Relaxed structures: Mo0.5W0.5Se2 on MoSeS

In the stack, the two sheets are strained by up to about 3% to share a cell.

The stack (Mo19S13Se37W6), relaxed in r2SCAN+rVV10:
75
Lattice="11.5694 0 0 -5.7842 10.0197 0 0 0 24.0008" pbc="T T F"
Se 6.675 0.257 6.99
Se 3.56 1.027 6.989
Se 0.445 1.798 6.988
Se 8.9 2.569 6.99
Se 5.785 3.34 6.988
Se 2.67 4.11 6.99
Se -0.445 4.881 6.989
Se 8.01 5.652 6.989
Se 4.895 6.423 6.989
Se 1.781 7.194 6.989
Se -1.335 7.965 6.989
Se -4.449 8.735 6.988
Se 4.005 9.506 6.988
Mo -0.001 0 8.692
Mo 8.454 0.77 8.694
Mo 5.34 1.542 8.695
Mo 2.224 2.313 8.693
Mo -0.891 3.084 8.694
Mo 7.565 3.854 8.695
Mo 4.45 4.623 8.694
Mo 1.335 5.395 8.694
Mo -1.779 6.167 8.694
Mo 6.676 6.936 8.692
Mo 3.56 7.706 8.693
Mo 0.446 8.478 8.694
Mo -2.669 9.25 8.692
S 6.674 0.256 10.23
S 3.558 1.031 10.226
S 0.441 1.799 10.224
S 8.899 2.568 10.229
S 5.786 3.34 10.231
S 2.668 4.111 10.229
S -0.445 4.882 10.23
S 8.014 5.654 10.226
S 4.898 6.421 10.223
S 1.781 7.191 10.229
S -1.334 7.967 10.227
S -4.448 8.737 10.218
S 4.004 9.501 10.222
Se 4.17 0.169 13.687
Se 9.951 0.173 13.687
Se 1.28 1.842 13.689
Se 7.058 1.839 13.681
Se -1.616 3.512 13.685
Se 4.166 3.508 13.681
Se 1.274 5.179 13.68
Se 7.057 5.179 13.687
Se -1.62 6.844 13.683
Se 4.164 6.854 13.689
Se -4.511 8.516 13.691
Se 1.275 8.523 13.685
Mo 0.307 0.165 15.339
W 6.098 0.176 15.337
W 3.206 1.845 15.338
Mo 8.984 1.836 15.338
W 0.313 3.516 15.336
Mo 6.091 3.504 15.338
W -2.58 5.185 15.337
Mo 3.199 5.174 15.337
Mo 0.307 6.844 15.336
W 6.096 6.855 15.338
Mo -2.584 8.513 15.338
W 3.205 8.526 15.337
Se 4.167 0.171 16.987
Se 9.95 0.168 16.991
Se 1.275 1.841 16.988
Se 7.058 1.838 16.99
Se -1.617 3.512 16.987
Se 4.166 3.508 16.99
Se 1.273 5.178 16.99
Se 7.06 5.182 16.987
Se -1.619 6.848 16.99
Se 4.168 6.851 16.988
Se -4.511 8.518 16.991
Se 1.275 8.521 16.987
